Relaxed surfaces of GaSiFe2Co4 (P4/mmm)

Miller indices refer to the conventional cell with roughly a = 4.0 Å, c = 5.6 Å. A slab's termination, or an adsorbate's site, needn't be the most stable one. Unless it was free, the lattice is the bulk crystal's, which may come from another functional.

A (100) slab (12 Co, 6 Fe, 3 Ga and 3 Si atoms, net moment 33.9 μB), relaxed in r2SCAN with the first 8 atoms held:
24
Lattice="3.9753 0 0 0 5.6504 0 0 0 24.0783" pbc="T T F"
Ga 0 0 11.045
Co 1.988 1.455 11.045
Fe 0 2.825 11.045
Co 1.988 4.195 11.045
Fe 1.988 0 13.033
Co 0 1.455 13.033
Si 1.988 2.825 13.033
Co 0 4.195 13.033
Ga 0 0 6.929
Fe 0 2.825 7.091
Co 1.988 1.427 7.162
Co 1.988 4.223 7.162
Co 0 1.451 9.047
Co 0 4.199 9.047
Fe 1.988 0 9.067
Si 1.988 2.825 9.061
Ga 0 0 15.042
Co 1.988 1.449 15.013
Fe 0 2.825 15.029
Co 1.988 4.202 15.013
Fe 1.988 0 16.979
Co 0 1.473 17.02
Si 1.988 2.825 16.987
Co 0 4.177 17.02

A (112) slab (24 Co, 12 Fe, 6 Ga and 6 Si atoms, net moment 67.6 μB), relaxed in r2SCAN:
48
Lattice="5.6219 0 0 0 7.9708 0 0 0 24.1637" pbc="T T F"
Ga 0 4.04 6.939
Si 0 0.003 7.147
Fe 2.811 0.043 7.12
Co 1.348 1.981 7.115
Co 4.274 1.981 7.115
Fe 2.811 4.002 7.135
Co 1.408 6.043 7.171
Co 4.213 6.043 7.171
Co 1.422 0.001 9.085
Co 4.2 0.001 9.085
Fe 0 2.025 9.104
Ga 2.811 2.028 9.085
Co 1.394 4.044 9.099
Co 4.227 4.044 9.099
Fe 0 6.007 9.091
Si 2.811 6.004 9.08
Co 1.409 5.985 11.05
Co 4.213 5.985 11.05
Ga 0 0.04 11.093
Fe 2.811 0.042 11.099
Co 1.409 2.063 11.125
Co 4.213 2.063 11.125
Si 0 4.022 11.08
Fe 2.811 4.024 11.073
Co 1.402 4.006 13.038
Co 4.22 4.006 13.038
Co 1.402 0.083 13.114
Co 4.22 0.083 13.114
Fe 0 2.045 13.091
Si 2.811 2.046 13.084
Fe 0 6.027 13.065
Ga 2.811 6.029 13.07
Si 0 0.064 15.084
Fe 2.811 0.061 15.072
Co 1.417 2.025 15.065
Co 4.205 2.025 15.065
Ga 0 4.041 15.079
Fe 2.811 4.043 15.06
Co 1.389 6.068 15.079
Co 4.233 6.068 15.079
Co 1.403 0.025 16.993
Co 4.219 0.025 16.993
Fe 0 2.067 17.028
Co 1.463 4.088 17.049
Co 4.159 4.088 17.049
Fe 0 6.025 17.044
Si 2.811 6.066 17.017
Ga 2.811 2.028 17.224

A (113) slab (28 Co, 14 Fe, 7 Ga and 7 Si atoms, net moment 79.5 μB), relaxed in r2SCAN with the first 20 atoms held:
56
Lattice="5.6219 0 0 2.811 10.1509 0 0 0 24.6662" pbc="T T F"
Co 4.216 7.458 10.626
Co 7.027 7.458 10.626
Si 2.811 9.388 10.982
Fe 5.622 9.388 10.982
Co 1.405 1.168 11.337
Co 4.216 1.168 11.337
Fe 2.811 3.145 11.764
Ga 5.622 3.145 11.764
Co 4.216 5.123 12.191
Co 7.027 5.123 12.191
Fe 2.811 7.053 12.546
Si 5.622 7.053 12.546
Co 4.216 8.983 12.902
Co 7.027 8.983 12.902
Ga 2.811 0.81 13.329
Fe 5.622 0.81 13.329
Co 1.405 2.788 13.755
Co 4.216 2.788 13.755
Si 2.811 4.718 14.111
Fe 5.622 4.718 14.111
Ga 5.622 0.066 7.086
Fe 2.811 0.087 7.177
Co 1.411 1.988 7.561
Co 4.211 1.988 7.561
Fe 2.811 3.925 7.869
Si 5.622 3.882 7.884
Co 4.267 5.807 8.253
Co 6.977 5.807 8.253
Ga 5.622 7.819 8.517
Fe 2.811 7.789 8.629
Co 4.22 9.783 9.045
Co 7.024 9.783 9.045
Si 2.811 1.58 9.443
Fe 5.622 1.581 9.442
Co 1.422 3.501 9.795
Co 4.2 3.501 9.795
Ga 2.811 5.49 10.194
Fe 5.622 5.479 10.21
Co 4.225 6.645 14.482
Co 7.019 6.645 14.482
Ga 2.811 8.612 14.904
Fe 5.622 8.624 14.891
Co 1.388 0.444 15.279
Co 4.234 0.444 15.279
Fe 2.811 2.398 15.674
Si 5.622 2.408 15.672
Co 1.426 4.288 16.025
Co 4.196 4.288 16.025
Fe 2.811 6.329 16.411
Ga 5.622 6.226 16.575
Co 4.284 8.292 16.85
Co 6.96 8.292 16.85
Si 2.811 0.107 17.167
Fe 5.622 0.068 17.178
Co 1.418 1.994 17.497
Co 4.204 1.994 17.497

A (001) slab (16 Co, 8 Fe, 4 Ga and 4 Si atoms, net moment 44.6 μB), relaxed in r2SCAN:
32
Lattice="5.6219 0 0 0 5.6219 0 0 0 25.4408" pbc="T T F"
Ga 0 0 7.165
Fe 2.811 0 7.249
Co 1.416 1.441 8.543
Co 4.206 1.441 8.543
Co 1.416 4.181 8.543
Co 4.206 4.181 8.543
Fe 0 0 9.88
Si 2.811 0 9.902
Si 0 2.811 9.917
Fe 2.811 2.811 9.89
Co 1.407 1.395 11.27
Co 4.215 1.395 11.27
Co 1.407 4.227 11.27
Co 4.215 4.227 11.27
Ga 0 0 12.726
Fe 2.811 0 12.727
Fe 0 2.811 12.714
Ga 2.811 2.811 12.715
Co 1.404 1.416 14.171
Co 4.218 1.416 14.171
Co 1.404 4.206 14.171
Co 4.218 4.206 14.171
Si 2.811 0 15.524
Si 0 2.811 15.539
Fe 0 0 15.551
Fe 2.811 2.811 15.561
Co 1.395 1.37 16.898
Co 4.226 1.37 16.898
Co 1.395 4.252 16.898
Co 4.226 4.252 16.898
Fe 0 2.811 18.192
Ga 2.811 2.811 18.276
